Relaxed structures from a DFT study of O on As's site at the coherent twin boundary on (111) in InAs (F-43m)

They can include metastable forms and reference structures, such as a clean host or a free molecule. Learned potentials proposed many of the starting structures, and made any amorphous part.

A guest at one site (As119In120O, charge +1), relaxed in r2SCAN:
240
Lattice="12.9594 -7.4821 0 0 14.9643 0 0 0 35.287" pbc="T T T"
In 10.8 -3.75 -0.002
In 6.487 -3.736 -0.003
In 10.799 3.732 -0.002
In 0.008 7.486 -0.002
In 8.632 7.486 -0.003
In 2.153 11.228 -0.003
As 6.485 -3.733 2.649
As 10.803 -3.747 2.649
As 4.321 -0.05 2.625
As 8.651 -0.005 2.623
As 10.797 3.735 2.649
As 2.116 3.768 2.626
As 6.525 3.768 2.626
As 0.009 7.484 2.649
As 4.32 7.496 2.623
As 8.632 7.484 2.649
As 12.949 7.477 2.623
As 2.156 11.231 2.649
In 4.321 2.495 3.116
In 8.64 -4.987 3.542
In 12.947 -5.014 3.537
In 6.511 -1.243 3.537
In 10.808 -1.249 3.519
In 8.654 2.468 3.538
In 10.793 6.233 3.519
In 2.178 6.263 3.538
In 6.464 6.263 3.537
In 0.001 9.978 3.542
In 4.321 9.986 3.519
In 2.131 13.721 3.537
As 8.642 -4.985 6.186
As 10.778 -1.23 6.158
As 2.235 -1.126 6.173
As 6.408 -1.126 6.173
As 0.14 2.503 6.173
As 8.503 2.503 6.173
As 2.226 6.117 6.173
As 6.418 6.116 6.173
As 10.825 6.252 6.158
As 0.001 9.98 6.186
As 4.321 9.952 6.158
O 4.322 2.499 6.621
In 10.872 -6.209 7.049
In 12.944 -2.48 7.035
In 8.588 -2.441 7.049
In 10.731 1.273 7.049
In 8.659 5.002 7.036
In 2.178 8.662 7.049
In 6.466 8.661 7.049
In 0.056 12.525 7.049
In 4.322 12.454 7.035
In 2.445 1.414 7.064
In 6.199 1.414 7.064
In 4.322 4.667 7.065
As 10.816 -6.222 9.696
As 8.626 -2.482 9.696
As 12.947 -2.482 9.686
As 2.209 1.278 9.704
As 6.434 1.278 9.705
As 10.786 1.26 9.696
As 4.321 4.937 9.705
As 8.655 5 9.686
As 2.161 8.715 9.696
As 6.481 8.716 9.696
As 0.017 12.483 9.696
As 4.322 12.458 9.685
In 8.641 -4.985 10.567
In 2.179 -1.236 10.569
In 6.463 -1.236 10.569
In 10.788 -1.236 10.579
In 0.016 2.51 10.569
In 8.626 2.509 10.569
In 2.159 6.22 10.569
In 6.483 6.22 10.569
In 10.813 6.246 10.579
In 0.001 9.98 10.566
In 4.321 9.966 10.579
In 4.321 2.497 10.702
As 8.641 -4.985 13.209
As 2.165 -1.237 13.212
As 6.478 -1.237 13.212
As 10.799 -1.242 13.218
As 0.009 2.497 13.212
As 8.635 2.497 13.213
As 2.165 6.233 13.213
As 6.478 6.233 13.212
As 10.803 6.24 13.218
As 0.002 9.98 13.209
As 4.321 9.977 13.218
As 4.321 2.498 13.312
In 6.482 -3.735 14.094
In 10.803 -3.74 14.094
In 0.004 0.005 14.102
In 4.321 -0.014 14.13
In 8.638 0.005 14.103
In 10.799 3.742 14.094
In 2.146 3.753 14.131
In 6.496 3.753 14.131
In 0.004 7.485 14.094
In 4.321 7.483 14.103
In 8.638 7.485 14.094
In 2.16 11.229 14.094
As 6.48 -3.74 16.739
As 10.8 -3.74 16.739
As 0.001 0.001 16.745
As 8.64 0.001 16.745
As 10.8 3.742 16.739
As 0.001 7.483 16.739
As 4.32 7.482 16.745
As 8.64 7.483 16.739
As 2.161 11.224 16.739
As 4.32 -0.006 16.767
As 2.154 3.745 16.767
As 6.486 3.745 16.767
In 10.799 -6.234 17.624
In 8.639 -2.495 17.624
In 12.952 -2.489 17.635
In 2.158 1.246 17.636
In 6.482 1.246 17.636
In 10.801 1.248 17.624
In 4.32 4.991 17.636
In 8.648 4.993 17.636
In 2.159 8.73 17.624
In 6.481 8.73 17.624
In 0.001 12.469 17.624
In 4.32 12.462 17.635
As 8.639 -2.497 20.269
As 12.955 -2.494 20.278
As 2.158 1.244 20.279
As 6.48 1.244 20.279
As 10.799 1.245 20.27
As 4.319 4.987 20.279
As 8.643 4.988 20.278
As 2.159 8.727 20.269
As 6.48 8.727 20.269
As 10.798 8.727 20.27
As 0 12.467 20.269
As 4.319 12.463 20.278
In 12.956 -4.99 21.154
In 6.479 -1.252 21.154
In 10.795 -1.248 21.155
In 4.319 2.491 21.157
In 8.64 2.492 21.154
In 2.157 6.234 21.154
In 6.48 6.234 21.154
In 10.802 6.234 21.155
In -0.001 9.973 21.151
In 4.319 9.969 21.155
In 8.638 9.973 21.151
In 2.158 13.712 21.154
As 12.957 -4.992 23.799
As 6.478 -1.252 23.799
As 10.796 -1.25 23.8
As 4.318 2.49 23.802
As 8.639 2.49 23.799
As 12.958 2.49 23.797
As 2.158 6.232 23.799
As 6.479 6.232 23.799
As 10.8 6.232 23.8
As 4.318 9.97 23.8
As 8.638 9.972 23.797
As 2.158 13.712 23.799
In 10.797 -3.745 24.682
In 4.318 -0.006 24.682
In 8.636 -0.004 24.684
In 12.956 -0.004 24.682
In 2.157 3.738 24.682
In 6.479 3.737 24.682
In 10.798 3.737 24.682
In 4.318 7.477 24.684
In 8.638 7.478 24.682
In 2.158 11.218 24.682
In 6.477 11.218 24.682
In -0.001 14.961 24.684
As 10.798 -3.743 27.339
As 4.319 -0.005 27.34
As 8.638 -0.003 27.341
As 12.957 -0.003 27.339
As 2.157 3.739 27.34
As 6.48 3.739 27.34
As 10.799 3.739 27.339
As 4.319 7.478 27.342
As 8.639 7.479 27.339
As 2.159 11.219 27.339
As 6.478 11.219 27.339
As -0.001 14.961 27.342
In 12.957 -4.99 28.216
In 6.479 -1.251 28.216
In 10.798 -1.25 28.216
In 4.319 2.491 28.21
In 8.64 2.492 28.216
In 2.158 6.233 28.216
In 6.48 6.233 28.216
In 10.799 6.232 28.216
In -0.001 9.973 28.214
In 4.319 9.973 28.216
In 8.639 9.973 28.215
In 2.159 13.713 28.216
As 12.955 -4.99 30.866
As 6.48 -1.252 30.866
As 10.798 -1.249 30.867
As 4.319 2.492 30.86
As 8.642 2.492 30.866
As 2.157 6.236 30.867
As 6.481 6.236 30.866
As 10.799 6.234 30.867
As -0.001 9.974 30.863
As 4.319 9.973 30.867
As 8.639 9.974 30.864
As 2.157 13.712 30.867
In 8.641 -2.499 31.744
In 12.958 -2.495 31.74
In 2.159 1.245 31.73
In 6.48 1.245 31.73
In 10.803 1.245 31.744
In 4.319 4.987 31.73
In 8.64 4.987 31.74
In 12.957 4.983 31.744
In 2.158 8.73 31.744
In 6.481 8.73 31.744
In 10.796 8.727 31.744
In 4.319 12.467 31.739
As 8.645 -2.499 34.396
As 12.949 -2.489 34.396
As 2.155 1.244 34.384
As 6.484 1.244 34.384
As 10.806 1.244 34.396
As 4.32 4.993 34.384
As 8.65 4.993 34.396
As 12.953 4.983 34.396
As 2.159 8.736 34.396
As 6.48 8.736 34.396
As 10.793 8.726 34.396
As 4.32 12.458 34.395
In 4.32 -0.007 35.232
In 2.154 3.744 35.233
In 6.485 3.744 35.233
In 8.646 -0.004 35.262
In 4.32 7.489 35.262
In 12.953 7.478 35.262

A guest at one site (As119In120O, charge +1), relaxed in r2SCAN:
240
Lattice="12.9594 -7.4821 0 0 14.9643 0 0 0 35.287" pbc="T T T"
In 6.478 3.741 0.02
In 4.339 0.061 0.073
In 2.222 3.727 0.073
As 6.498 -3.731 2.638
As 10.826 -3.731 2.641
As 0.006 0.003 2.623
As 8.647 0.007 2.641
As 10.836 3.752 2.628
As 0.017 7.493 2.638
As 4.33 7.485 2.642
As 8.667 7.509 2.628
As 2.182 11.241 2.641
As 6.503 3.755 2.684
As 4.344 0.099 2.762
As 2.257 3.713 2.762
In 8.66 -4.97 3.52
In 2.173 -1.22 3.484
In 6.486 -1.247 3.521
In 10.813 -1.233 3.505
In 0.03 2.492 3.484
In 8.683 2.51 3.497
In 2.163 6.241 3.521
In 10.809 6.241 3.508
In 6.515 6.264 3.496
In 0.026 9.985 3.52
In 4.339 9.981 3.505
In 4.435 2.561 3.831
O 4.715 2.723 6.014
As 12.909 -4.961 6.139
As 8.613 2.517 6.134
As 6.486 6.201 6.134
As 2.158 13.66 6.139
As 8.583 -4.953 6.166
As 10.789 -1.258 6.15
As 6.409 -1.127 6.16
As 2.227 6.114 6.159
As 10.82 6.247 6.153
As 0.002 9.91 6.166
As 4.304 9.973 6.15
In 6.298 1.464 6.89
In 4.417 4.723 6.89
In 8.664 5.002 7.024
In 12.957 -2.476 7.07
In 8.586 -2.427 7.052
In 10.756 1.226 7.05
In 12.937 4.925 7.058
In 2.191 8.649 7.052
In 6.439 8.702 7.05
In 10.733 8.742 7.058
In 4.335 12.459 7.07
In 1.784 1.03 7.209
As 6.403 1.275 9.574
As 4.306 4.908 9.574
As 8.604 -2.495 9.697
As 12.927 -2.502 9.71
As 10.759 1.236 9.696
As 8.631 4.983 9.673
As 12.933 4.963 9.705
As 2.141 8.699 9.697
As 6.449 8.7 9.696
As 10.765 8.719 9.705
As 4.297 12.447 9.71
As 2.137 1.234 9.773
In 6.444 -1.219 10.536
In 8.581 2.487 10.533
In 2.166 6.191 10.536
In 6.444 6.188 10.533
In 12.903 -4.985 10.609
In 10.762 -1.252 10.59
In 4.329 2.499 10.623
In 12.931 2.463 10.582
In 10.777 6.222 10.591
In 4.297 9.947 10.59
In 8.598 9.968 10.582
In 2.134 13.667 10.609
As 12.932 -5.001 13.242
As 10.777 -1.26 13.227
As 6.46 -1.237 13.187
As 4.29 2.477 13.246
As 8.602 2.478 13.184
As 12.936 2.474 13.22
As 2.158 6.213 13.187
As 6.446 6.211 13.184
As 10.774 6.221 13.226
As 4.297 9.964 13.227
As 8.611 9.967 13.22
As 2.134 13.7 13.242
In 10.767 -3.752 14.116
In 4.302 -0.023 14.115
In 8.616 -0.005 14.102
In 12.953 -0.025 14.09
In 2.131 3.738 14.115
In 6.462 3.731 14.105
In 10.765 3.717 14.09
In 4.304 7.465 14.102
In 8.602 7.465 14.09
In 12.93 7.465 14.12
In 2.134 11.201 14.116
In 6.455 11.23 14.09
As 8.624 -0.006 16.744
As 12.95 -0.015 16.737
As 6.464 3.732 16.747
As 10.778 3.728 16.736
As 4.306 7.472 16.744
As 8.618 7.471 16.736
As 6.462 11.223 16.737
As 10.78 -3.75 16.756
As 4.305 -0.01 16.754
As 2.144 3.733 16.755
As 12.941 7.471 16.758
As 2.143 11.211 16.756
In 8.62 -2.499 17.634
In 12.943 -2.502 17.638
In 2.144 1.238 17.637
In 6.466 1.239 17.635
In 10.789 1.235 17.625
In 4.306 4.98 17.635
In 8.624 4.979 17.632
In 12.938 4.973 17.632
In 2.146 8.715 17.634
In 6.464 8.726 17.625
In 10.776 8.718 17.632
In 4.304 12.46 17.638
As 8.629 -2.498 20.278
As 12.95 -2.499 20.282
As 2.151 1.242 20.28
As 6.471 1.242 20.279
As 10.793 1.241 20.271
As 4.312 4.983 20.279
As 8.631 4.983 20.277
As 12.948 4.98 20.277
As 2.152 8.722 20.278
As 6.471 8.726 20.271
As 10.787 8.723 20.277
As 4.311 12.464 20.282
In 12.949 -4.995 21.161
In 6.471 -1.251 21.164
In 10.79 -1.251 21.162
In 4.312 2.489 21.163
In 8.634 2.488 21.159
In 12.951 2.487 21.162
In 2.152 6.229 21.164
In 6.471 6.233 21.159
In 10.79 6.23 21.163
In 4.312 9.969 21.162
In 8.629 9.972 21.162
In 2.149 13.711 21.161
As 12.957 -4.99 23.807
As 6.479 -1.247 23.809
As 10.797 -1.248 23.807
As 4.318 2.493 23.808
As 8.638 2.491 23.806
As 12.958 2.492 23.807
As 2.16 6.234 23.809
As 6.476 6.235 23.806
As 10.798 6.234 23.808
As 4.318 9.974 23.807
As 8.637 9.976 23.807
As 2.157 13.716 23.807
In 6.477 -3.741 24.694
In 10.799 -3.742 24.694
In 4.318 -0.001 24.694
In 8.64 -0.002 24.7
In 2.158 3.74 24.693
In 6.48 3.741 24.692
In 10.797 3.739 24.693
In -0.001 7.48 24.694
In 4.319 7.483 24.7
In 8.637 7.481 24.693
In 12.958 7.481 24.697
In 2.159 11.223 24.694
As 6.486 3.745 27.35
As 10.803 3.742 27.35
As 8.642 7.484 27.35
As 6.485 -3.736 27.351
As 10.807 -3.74 27.351
As 0.004 0.002 27.356
As 4.326 0.004 27.351
As 8.65 0 27.359
As 2.167 3.745 27.351
As 0.007 7.484 27.351
As 4.325 7.491 27.359
As 2.165 11.229 27.351
In 8.645 -4.984 28.226
In 2.168 -1.241 28.233
In 6.486 -1.243 28.233
In 10.813 -1.248 28.239
In 0.009 2.498 28.233
In 4.327 2.498 28.229
In 8.644 2.496 28.233
In 2.167 6.238 28.233
In 6.484 6.238 28.233
In 10.802 6.236 28.23
In 0.006 9.979 28.226
In 4.326 9.989 28.239
As 8.649 -4.981 30.873
As 10.828 -1.251 30.892
As 2.173 -1.235 30.884
As 6.493 -1.239 30.884
As 0.017 2.5 30.884
As 4.333 2.502 30.879
As 8.649 2.498 30.883
As 2.173 6.243 30.884
As 6.487 6.242 30.883
As 10.803 6.237 30.879
As 0.011 9.982 30.873
As 4.331 10.003 30.892
In 10.811 -6.229 31.744
In 0.011 12.477 31.744
In 4.333 -2.466 31.787
In 8.657 -2.488 31.752
In 10.813 1.25 31.752
In 2.178 1.258 31.765
In 6.489 1.253 31.763
In 0.031 4.986 31.787
In 4.33 4.993 31.763
In 8.644 4.991 31.767
In 2.174 8.742 31.752
In 6.489 8.74 31.752
As 10.814 -6.224 34.392
As 8.662 -2.487 34.402
As 4.337 -2.441 34.45
As 10.819 1.25 34.401
As 2.18 1.259 34.423
As 6.496 1.256 34.418
As 0.055 4.977 34.45
As 4.336 4.998 34.418
As 8.642 4.99 34.423
As 2.177 8.745 34.402
As 6.492 8.745 34.401
As 0.017 12.477 34.392
In 6.497 -3.724 35.276
In 10.823 -3.733 35.277
In 0.011 0.007 35.261
In 8.661 0.005 35.281
In 10.819 3.748 35.266
In 0.023 7.489 35.276
In 4.335 7.498 35.282
In 8.655 7.496 35.266
In 2.179 11.24 35.277

A guest at one site (As119In120O, charge +1), relaxed in r2SCAN:
240
Lattice="12.9594 -7.4821 0 0 14.9643 0 0 0 35.287" pbc="T T T"
In 4.319 0.047 0.055
In 2.198 3.72 0.055
In 6.439 3.72 0.055
As 6.481 -3.74 2.645
As 10.795 -3.742 2.645
As 0 0.003 2.638
As 8.635 0.003 2.638
As 10.8 3.74 2.645
As -0.001 7.488 2.645
As 4.318 7.481 2.638
As 8.636 7.488 2.645
As 2.154 11.224 2.645
As 4.318 0.055 2.742
As 2.204 3.717 2.743
As 6.432 3.717 2.743
In 8.638 -4.986 3.536
In 12.952 -4.985 3.516
In 6.48 -1.25 3.516
In 10.796 -1.243 3.506
In 8.643 2.497 3.516
In 12.958 2.497 3.536
In 2.155 6.242 3.516
In 6.481 6.242 3.516
In 10.8 6.239 3.506
In 4.318 9.976 3.506
In 2.156 13.715 3.515
In 4.318 2.497 3.817
As 10.779 -1.234 6.149
As 10.815 6.249 6.149
As 4.317 9.958 6.149
As 8.637 -4.986 6.181
As 2.218 -1.164 6.155
As 6.417 -1.164 6.155
As 0.097 2.509 6.155
O 4.317 2.497 6.178
As 8.537 2.51 6.155
As 12.956 2.498 6.181
As 2.196 6.146 6.155
As 6.439 6.145 6.155
In 12.939 -2.481 7.037
In 2.385 1.382 6.966
In 6.25 1.381 6.966
In 4.317 4.729 6.966
In 8.655 5.002 7.037
In 4.318 12.453 7.037
In 10.851 -6.222 7.052
In 8.602 -2.449 7.052
In 10.743 1.26 7.052
In 2.175 8.681 7.052
In 6.458 8.68 7.051
In 0.033 12.516 7.052
As 2.223 1.287 9.632
As 6.412 1.287 9.632
As 4.317 4.915 9.632
As 10.812 -6.226 9.697
As 8.624 -2.482 9.697
As 12.94 -2.482 9.683
As 10.782 1.256 9.696
As 8.654 5 9.683
As 2.159 8.716 9.697
As 6.476 8.715 9.696
As 0.011 12.482 9.697
As 4.317 12.453 9.683
In 2.178 -1.225 10.542
In 6.456 -1.225 10.542
In 0.025 2.504 10.542
In 8.609 2.504 10.542
In 2.164 6.21 10.542
In 6.469 6.21 10.542
In 8.637 -4.986 10.571
In 10.784 -1.237 10.584
In 12.956 2.496 10.571
In 10.81 6.245 10.584
In 4.317 9.964 10.584
In 4.317 2.496 10.677
As 8.638 -4.986 13.211
As 2.16 -1.23 13.191
As 6.476 -1.23 13.191
As 10.798 -1.245 13.22
As 0.012 2.49 13.191
As 8.623 2.49 13.191
As 12.957 2.496 13.211
As 2.17 6.228 13.191
As 6.466 6.228 13.191
As 10.797 6.237 13.221
As 4.318 9.979 13.22
As 4.318 2.496 13.288
In 6.479 -3.727 14.088
In 10.807 -3.747 14.088
In 0.001 0.003 14.099
In 4.318 -0.014 14.119
In 8.635 0.003 14.099
In 10.788 3.735 14.088
In 2.144 3.751 14.12
In 6.491 3.751 14.119
In 0.009 7.48 14.088
In 4.318 7.481 14.099
In 8.626 7.48 14.088
In 2.156 11.237 14.088
As 6.478 -3.735 16.734
As 10.802 -3.742 16.734
As -0.001 0.001 16.742
As 8.638 0.001 16.742
As 10.794 3.74 16.734
As 0.002 7.481 16.734
As 4.318 7.483 16.742
As 8.634 7.481 16.734
As 2.158 11.229 16.734
As 4.318 -0.004 16.758
As 2.154 3.745 16.758
As 6.482 3.745 16.758
In 8.64 -2.496 17.623
In 12.953 -2.49 17.636
In 2.156 1.247 17.635
In 6.48 1.247 17.635
In 10.801 1.247 17.623
In 4.318 4.991 17.635
In 8.642 4.992 17.637
In 12.955 4.987 17.623
In 2.157 8.733 17.623
In 6.479 8.733 17.623
In 10.795 8.729 17.623
In 4.318 12.466 17.636
As 8.639 -2.495 20.27
As 12.956 -2.493 20.281
As 2.158 1.247 20.279
As 6.479 1.247 20.279
As 10.799 1.247 20.27
As 4.318 4.989 20.279
As 8.641 4.989 20.281
As 12.957 4.987 20.27
As 2.158 8.73 20.27
As 6.479 8.731 20.27
As 10.797 8.729 20.27
As 4.318 12.467 20.281
In 8.638 -4.988 21.158
In 12.955 -4.989 21.16
In 6.48 -1.249 21.16
In 10.795 -1.246 21.161
In 4.318 2.494 21.162
In 8.64 2.493 21.16
In 12.958 2.494 21.158
In 2.158 6.237 21.16
In 6.478 6.237 21.16
In 10.801 6.236 21.161
In 4.318 9.972 21.161
In 2.156 13.716 21.16
As 8.638 -4.989 23.805
As 12.958 -4.991 23.807
As 6.48 -1.247 23.807
As 10.797 -1.247 23.807
As 4.319 2.493 23.808
As 8.639 2.491 23.807
As 2.16 6.236 23.807
As 6.477 6.236 23.807
As 10.8 6.235 23.807
As -0.001 9.976 23.805
As 4.319 9.974 23.807
As 2.157 13.717 23.807
In 10.799 -3.742 24.693
In 4.318 -0.002 24.692
In 8.639 -0.001 24.701
In 12.958 -0.002 24.693
In 2.157 3.741 24.692
In 6.479 3.741 24.692
In 10.797 3.74 24.693
In 4.318 7.482 24.701
In 8.638 7.481 24.693
In 12.957 7.481 24.701
In 2.159 11.223 24.693
In 6.478 11.223 24.693
As 6.479 -3.739 27.351
As 10.801 -3.742 27.351
As 4.319 0 27.351
As 8.643 -0.002 27.361
As 2.159 3.741 27.351
As 6.479 3.741 27.351
As 10.797 3.74 27.351
As 0.001 7.481 27.351
As 4.319 7.487 27.361
As 8.637 7.481 27.351
As 12.955 7.48 27.361
As 2.159 11.225 27.351
In 8.639 -4.988 28.227
In 10.806 -1.251 28.239
In 2.16 -1.246 28.235
In 6.478 -1.246 28.235
In 0.001 2.495 28.235
In 4.319 2.494 28.228
In 8.638 2.495 28.235
In 2.16 6.234 28.235
In 6.479 6.234 28.235
In 10.792 6.231 28.239
In 0 9.976 28.227
In 4.319 9.985 28.239
As 8.638 -4.988 30.875
As 10.814 -1.255 30.892
As 2.158 -1.245 30.887
As 6.479 -1.245 30.887
As 0 2.493 30.887
As 4.319 2.494 30.879
As 8.637 2.493 30.887
As 2.161 6.235 30.887
As 6.477 6.235 30.887
As 10.783 6.227 30.891
As -0.001 9.977 30.875
As 4.319 9.994 30.891
In 4.319 -2.475 31.787
In 8.644 -2.494 31.754
In 2.162 1.25 31.763
In 6.476 1.25 31.763
In 10.802 1.244 31.753
In 0.015 4.98 31.788
In 4.319 4.985 31.763
In 8.623 4.98 31.787
In 12.954 4.988 31.754
In 2.161 8.734 31.753
In 6.477 8.734 31.754
In 10.796 8.726 31.753
As 4.318 -2.458 34.45
As 8.645 -2.495 34.403
As 2.158 1.248 34.421
As 6.479 1.248 34.421
As 10.803 1.243 34.403
As 4.318 4.99 34.421
As 8.608 4.972 34.45
As 12.951 4.987 34.403
As 2.16 8.737 34.403
As 6.477 8.737 34.403
As 10.793 8.726 34.403
As 0.029 4.972 34.45
In 6.482 -3.733 35.282
In 10.803 -3.746 35.282
In 8.645 -0.002 35.279
In 10.794 3.736 35.282
In 0.006 7.483 35.282
In 4.319 7.491 35.279
In 8.631 7.483 35.282
In 12.951 7.48 35.279
In 2.156 11.231 35.282

A guest at one site (As119In120O, charge +1), relaxed in r2SCAN:
240
Lattice="12.9594 -7.4821 0 0 14.9643 0 0 0 35.287" pbc="T T T"
As 10.797 -3.739 2.632
As 0 -0.001 2.629
As 4.321 -0.003 2.63
As 8.641 -0.001 2.629
As 12.956 0.001 2.632
As 2.159 3.742 2.63
As 6.482 3.742 2.63
As 10.804 3.743 2.632
As 4.321 7.482 2.629
As 8.644 7.484 2.632
As 2.161 11.219 2.632
As 6.48 11.219 2.632
In 8.641 -4.988 3.514
In 12.957 -4.988 3.5
In 6.483 -1.25 3.5
In 10.799 -1.246 3.512
In 4.321 2.494 3.496
In 8.645 2.494 3.5
In 2.159 6.238 3.5
In 6.483 6.238 3.5
In 10.802 6.236 3.512
In 0.001 9.976 3.514
In 4.321 9.974 3.512
In 2.159 13.714 3.5
As 8.64 -4.988 6.165
As 12.95 -4.984 6.151
As 6.483 -1.258 6.151
As 10.796 -1.244 6.163
As 4.321 2.494 6.157
As 8.651 2.498 6.151
As 2.152 6.243 6.151
As 6.489 6.242 6.151
As 10.805 6.238 6.163
As 0.001 9.976 6.165
As 4.321 9.971 6.163
As 2.159 13.706 6.151
In 12.958 -2.492 7.035
In 2.147 1.239 7.001
In 6.495 1.239 7.001
In 4.321 5.005 7.001
In 8.644 4.99 7.035
In 4.321 12.467 7.035
In 10.799 -6.234 7.053
In 8.641 -2.496 7.053
In 10.803 1.248 7.053
In 2.16 8.731 7.053
In 6.483 8.731 7.053
In 0.001 12.468 7.053
As 10.805 -6.228 9.714
As 8.632 -2.494 9.714
As 12.947 -2.486 9.693
As 2.108 1.217 9.688
As 6.533 1.216 9.687
As 10.796 1.254 9.714
As 4.32 5.049 9.687
As 8.653 4.996 9.692
As 2.157 8.722 9.714
As 6.484 8.722 9.714
As 0.009 12.471 9.714
As 4.32 12.456 9.692
In 4.32 2.494 10.113
In 8.64 -4.988 10.604
In 12.944 -4.96 10.605
In 6.463 -1.275 10.605
In 10.79 -1.241 10.589
In 8.656 2.522 10.605
In 2.128 6.234 10.606
In 6.512 6.234 10.605
In 10.81 6.241 10.589
In 0 9.976 10.604
In 4.32 9.964 10.589
In 2.177 13.689 10.605
As 8.641 -4.988 13.247
As 10.82 -1.258 13.229
As 2.224 -1.126 13.24
As 6.417 -1.127 13.24
As 0.137 2.489 13.24
As 8.504 2.489 13.24
As 2.232 6.12 13.241
As 6.408 6.12 13.24
As 10.78 6.223 13.229
As 0 9.977 13.247
As 4.32 10 13.229
O 4.32 2.494 13.698
In 10.867 -3.764 14.109
In 6.466 -3.672 14.109
In 8.653 -0.008 14.104
In 4.32 0.325 14.119
In 2.442 3.578 14.119
In 6.198 3.578 14.119
In 10.732 3.718 14.109
In 0.053 7.436 14.109
In 8.587 7.435 14.109
In 4.32 7.498 14.104
In 12.946 7.474 14.105
In 2.174 11.293 14.109
As 10.809 -3.751 16.746
As 6.484 -3.728 16.747
As 0.003 0.002 16.749
As 4.32 0.049 16.75
As 8.637 0.002 16.749
As 2.202 3.717 16.75
As 6.438 3.717 16.75
As 10.791 3.731 16.747
As 0.013 7.479 16.747
As 4.32 7.479 16.749
As 8.627 7.479 16.747
As 2.156 11.236 16.746
In 4.32 -2.474 17.602
In 8.65 -2.49 17.631
In 10.801 1.236 17.631
In 0.018 4.978 17.602
In 8.622 4.978 17.602
In 12.95 4.992 17.631
In 2.168 8.736 17.631
In 6.471 8.736 17.631
In 10.798 8.719 17.631
In 2.154 1.244 17.675
In 6.485 1.244 17.675
In 4.32 4.995 17.675
As 4.32 -2.48 20.251
As 8.645 -2.496 20.272
As 2.155 1.244 20.304
As 6.484 1.244 20.304
As 10.804 1.243 20.272
As 0.012 4.981 20.251
As 4.32 4.993 20.304
As 8.627 4.981 20.251
As 12.954 4.986 20.272
As 2.161 8.734 20.272
As 6.479 8.735 20.272
As 10.795 8.725 20.272
In 10.81 -1.254 21.147
In 10.788 6.228 21.147
In 4.319 9.988 21.147
In 8.639 -4.988 21.158
In 12.95 -4.986 21.162
In 6.482 -1.257 21.162
In 4.319 2.494 21.172
In 8.648 2.496 21.162
In 2.153 6.241 21.162
In 6.486 6.241 21.162
In 0 9.976 21.158
In 2.157 13.708 21.162
As 8.639 -4.989 23.799
As 12.956 -4.987 23.802
As 6.479 -1.252 23.802
As 10.803 -1.25 23.791
As 4.319 2.493 23.81
As 8.643 2.495 23.802
As 2.156 6.236 23.802
As 6.482 6.236 23.802
As 10.795 6.232 23.791
As 0 9.975 23.799
As 4.319 9.98 23.791
As 2.159 13.713 23.802
In 10.796 -3.741 24.689
In 4.319 -0.004 24.689
In 8.642 -0.003 24.68
In 12.956 0 24.689
In 2.157 3.741 24.688
In 6.481 3.741 24.689
In 10.801 3.742 24.689
In 4.319 7.485 24.68
In 8.641 7.482 24.689
In 12.955 7.479 24.68
In 2.159 11.219 24.689
In 6.479 11.219 24.689
As 10.799 -3.741 27.341
As 4.32 -0.002 27.341
As 8.641 -0.001 27.335
As 12.958 0 27.341
As 2.159 3.741 27.341
As 6.481 3.741 27.341
As 10.8 3.741 27.341
As 4.32 7.482 27.335
As 8.641 7.482 27.341
As 2.16 11.221 27.341
As 6.479 11.221 27.341
As -0.001 14.963 27.335
In 8.64 -4.989 28.22
In 2.159 -1.248 28.218
In 6.481 -1.248 28.218
In 10.799 -1.247 28.221
In 0 2.493 28.218
In 4.32 2.494 28.218
In 8.641 2.493 28.218
In 2.161 6.236 28.218
In 6.48 6.236 28.218
In 10.801 6.235 28.221
In 0 9.976 28.22
In 4.32 9.974 28.221
As 8.64 -4.989 30.865
As 2.16 -1.248 30.864
As 6.48 -1.248 30.863
As 10.799 -1.247 30.866
As 0 2.493 30.864
As 4.32 2.493 30.863
As 8.64 2.493 30.863
As 2.16 6.235 30.864
As 6.48 6.235 30.863
As 10.8 6.235 30.866
As 0 9.975 30.865
As 4.32 9.975 30.866
In 10.8 -6.235 31.743
In 4.32 -2.494 31.742
In 8.639 -2.495 31.743
In 2.16 1.247 31.741
In 6.48 1.247 31.741
In 10.8 1.247 31.743
In 0.001 4.988 31.742
In 4.32 4.987 31.741
In 8.64 4.988 31.742
In 2.16 8.728 31.743
In 6.481 8.728 31.743
In 0.001 12.47 31.743
As 10.8 -6.234 34.391
As 4.32 -2.495 34.391
As 8.639 -2.495 34.391
As 2.16 1.246 34.39
As 6.48 1.246 34.39
As 10.8 1.248 34.391
As 0 4.988 34.391
As 4.32 4.988 34.39
As 8.641 4.988 34.391
As 2.159 8.728 34.391
As 6.481 8.728 34.391
As 0.002 12.469 34.391
In 10.799 -3.74 35.268
In 0.001 0 35.266
In 4.321 0 35.266
In 8.641 0 35.266
In 2.161 3.741 35.266
In 6.481 3.741 35.266
In 10.802 3.742 35.268
In -0.001 7.482 35.268
In 4.321 7.482 35.266
In 8.642 7.482 35.268
In 2.161 11.221 35.268
In 6.48 11.221 35.268
